Relaxed structures from a DFT study of anatase TiO2 with 2 Ga for Ti and 2 interstitial H in 8 formula units; lowest arrangement found, stress-free

They can include metastable forms, forms that only their symmetry keeps from distorting, and reference structures, such as a clean host or a free molecule. Many lattices were held, and may come from another functional. Learned potentials proposed many of the starting structures, and made any amorphous part.

A crystal, started in the anatase structure (GaTi3HO8), loosely relaxed in PBEsol with the lattice free:
{"group": "P-1", "cell": {"a": 5.363, "b": 5.367, "c": 9.578, "alpha": 89.87, "beta": 89.84, "gamma": 88.58}, "sites": [["Ga", "2i", 0.1282, 0.6336, 0.1294], ["H", "2i", 0.0489, 0.2024, 0.0971], ["O", "2i", 0.0798, 0.6634, 0.9127], ["O", "2i", 0.1181, 0.1309, 0.4156], ["O", "2i", 0.1314, 0.6301, 0.3361], ["O", "2i", 0.1388, 0.1342, 0.829], ["O", "2i", 0.3551, 0.8939, 0.0781], ["O", "2i", 0.3685, 0.3808, 0.5805], ["O", "2i", 0.3859, 0.8837, 0.665], ["O", "2i", 0.397, 0.3903, 0.165], ["Ti", "2i", 0.1221, 0.1252, 0.6204], ["Ti", "2i", 0.3756, 0.3816, 0.3789], ["Ti", "2i", 0.3982, 0.8926, 0.8689]]}

A crystal, started in the anatase structure (GaTi3HO8), loosely relaxed in PBEsol with the lattice free:
{"group": "C2", "cell": {"a": 7.682, "b": 7.484, "c": 9.585, "beta": 90.12}, "sites": [["Ga", "4c", 0.1314, 0.6324, 0.6291], ["H", "4c", 0.1282, 0.4612, 0.4035], ["O", "4c", 0.1118, 0.8836, 0.6658], ["O", "4c", 0.1134, 0.1317, 0.835], ["O", "4c", 0.1249, 0.5931, 0.4122], ["O", "4c", 0.1255, 0.875, 0.0804], ["O", "4c", 0.1257, 0.3882, 0.0842], ["O", "4c", 0.1263, 0.1559, 0.4223], ["O", "4c", 0.1298, 0.6316, 0.8362], ["O", "4c", 0.1438, 0.3789, 0.6706], ["Ti", "4c", 0.1038, 0.136, 0.6315], ["Ti", "4c", 0.124, 0.8791, 0.8777], ["Ti", "4c", 0.1278, 0.384, 0.881]]}

A crystal, started in the anatase structure (2 Ga, 2 H, 16 O and 6 Ti atoms), loosely relaxed in PBEsol with the lattice free:
26
Lattice="3.8204 3.7425 -0.0002 3.8266 -3.7487 0.018 -0.0221 0.0226 -9.6193" pbc="T T T"
O 3.675 -1.866 -9.196
O 3.808 1.881 -9.223
O 0.146 0.033 -7.646
O 3.681 0.005 -7.585
Ti 3.661 -1.883 -7.301
Ga 3.852 1.887 -7.209
H 5.678 -0.54 -6.87
O 5.674 -1.53 -6.809
O 5.742 1.694 -6.732
O 3.806 2.042 -5.22
H 3.821 -3.251 -5.053
O 3.842 -2.264 -5.148
Ga 1.947 1.861 -4.746
Ti 5.574 1.858 -4.717
O 2.087 -0.055 -4.384
O 5.593 -0.015 -4.323
O 1.91 1.843 -2.761
O 5.641 1.852 -2.763
Ti 1.917 -0.001 -2.355
Ti 5.706 -0.041 -2.336
O 7.617 0.001 -1.972
O 3.801 -0.055 -1.938
O 5.705 -0.069 -0.357
O 1.883 0.039 -0.412
Ti 3.792 0.016 0.001
Ti 3.808 3.702 -0.04

A crystal, started in the anatase structure (2 Ga, 2 H, 16 O and 6 Ti atoms), loosely relaxed in PBEsol with the lattice free:
26
Lattice="3.8326 3.7484 0.0129 3.8227 -3.7384 -0.0029 -0.0124 -0.0196 -9.6061" pbc="T T T"
Ga 3.749 -0.031 -9.56
Ti 0.129 -0.064 -9.541
O 3.955 -1.917 -9.208
O 3.618 1.861 -9.142
O 0.08 -0.041 -7.592
O 3.812 -0.036 -7.573
Ti 3.833 -1.888 -7.188
Ti 3.822 1.816 -7.149
O 5.751 1.806 -6.805
O 1.922 1.862 -6.756
O 3.825 -1.857 -5.234
O 3.841 1.77 -5.186
Ti 1.886 1.795 -4.84
Ti 5.747 1.855 -4.835
O 5.851 -0.054 -4.402
O 1.871 -0.038 -4.427
O 2 -1.935 -2.86
O 5.546 -1.896 -2.774
Ti 5.872 -0.077 -2.504
Ga 1.847 -0.079 -2.415
H 3.828 1.255 -2.119
O 3.822 0.267 -2.039
O 3.784 3.494 -1.938
O 1.91 -0.261 -0.429
O 5.735 0.335 -0.357
H 5.747 1.325 -0.282

A crystal, started in the anatase structure (2 Ga, 2 H, 16 O and 6 Ti atoms), loosely relaxed in PBEsol with the lattice free:
26
Lattice="3.759 3.732 -0.0001 3.7616 -3.7346 -0.0025 0.0032 -0.0029 -9.7218" pbc="T T T"
O 3.781 -1.866 -9.269
O 3.807 1.832 -9.281
O 0.506 -0.029 -7.716
H 2.204 0.013 -7.684
O 3.216 0.011 -7.651
Ga 3.762 -1.918 -7.295
Ti 3.92 1.913 -7.281
O 5.647 -1.346 -6.99
O 5.632 1.347 -6.961
H 5.633 -0.335 -6.948
O 3.74 -1.916 -5.365
O 3.791 1.898 -5.388
Ga 5.635 -1.859 -4.87
Ti 1.927 -1.905 -4.831
O 1.902 -0.013 -4.455
O 5.601 -0.013 -4.376
O 1.93 -1.877 -2.884
O 1.933 1.853 -2.82
Ti 1.902 0.013 -2.487
Ti 5.685 -0.032 -2.443
O 0.031 -0.005 -1.993
O 3.8 -0.025 -1.993
O 1.909 -0.005 -0.483
O 5.682 -0.02 -0.391
Ti 3.783 -0.032 -0.103
Ti 0.057 -0.016 -0.047

A crystal, started in the anatase structure (GaTi3HO8), relaxed in PBEsol with the lattice free:
{"group": "P2_1", "cell": {"a": 5.276, "b": 5.282, "c": 9.757, "beta": 90.55}, "sites": [["Ga", "2a", 0.2625, 0.5027, 0.5001], ["H", "2a", 0.2113, 0.0362, 0.5398], ["O", "2a", 0.0006, 0.763, 0.046], ["O", "2a", 0.074, 0.1736, 0.5373], ["O", "2a", 0.2422, 0.0041, 0.8017], ["O", "2a", 0.2442, 0.502, 0.7042], ["O", "2a", 0.2545, 0.0145, 0.2085], ["O", "2a", 0.2562, 0.5171, 0.2956], ["O", "2a", 0.4309, 0.818, 0.5458], ["O", "2a", 0.4992, 0.2622, 0.0436], ["Ti", "2a", 0.0035, 0.7598, 0.2436], ["Ti", "2a", 0.2547, 0.0115, 0.0022], ["Ti", "2a", 0.4912, 0.7652, 0.7481]]}

A crystal, started in the anatase structure (GaTi3HO8), relaxed in r2SCAN+rVV10 with the lattice free:
{"group": "P2_1", "cell": {"a": 5.292, "b": 5.299, "c": 9.683, "beta": 90.62}, "sites": [["Ga", "2a", 0.2643, 0.5017, 0.5002], ["H", "2a", 0.2026, 0.0434, 0.5365], ["O", "2a", 0.0009, 0.7626, 0.0452], ["O", "2a", 0.0695, 0.1764, 0.5337], ["O", "2a", 0.2413, 0.0029, 0.8001], ["O", "2a", 0.2448, 0.4995, 0.7047], ["O", "2a", 0.2538, 0.0156, 0.2097], ["O", "2a", 0.2567, 0.5182, 0.2952], ["O", "2a", 0.4367, 0.811, 0.5446], ["O", "2a", 0.4993, 0.262, 0.0422], ["Ti", "2a", 0.0042, 0.7599, 0.2432], ["Ti", "2a", 0.2556, 0.0114, 0.0022], ["Ti", "2a", 0.4906, 0.7651, 0.747]]}

A crystal, started in the anatase structure (GaTi3HO8), relaxed in LDA with the lattice free:
{"group": "P2_1", "cell": {"a": 5.23, "b": 5.234, "c": 9.668, "beta": 90.48}, "sites": [["Ga", "2a", 0.2611, 0.5036, 0.5001], ["H", "2a", 0.2167, 0.0322, 0.5396], ["O", "2a", 0.0004, 0.763, 0.0459], ["O", "2a", 0.0758, 0.1732, 0.5376], ["O", "2a", 0.2423, 0.0046, 0.8012], ["O", "2a", 0.2452, 0.5029, 0.7038], ["O", "2a", 0.2539, 0.0139, 0.2091], ["O", "2a", 0.2557, 0.516, 0.2961], ["O", "2a", 0.4279, 0.8222, 0.5446], ["O", "2a", 0.4991, 0.2625, 0.0441], ["Ti", "2a", 0.0029, 0.7592, 0.2449], ["Ti", "2a", 0.2536, 0.0117, 0.0023], ["Ti", "2a", 0.4916, 0.7648, 0.7482]]}
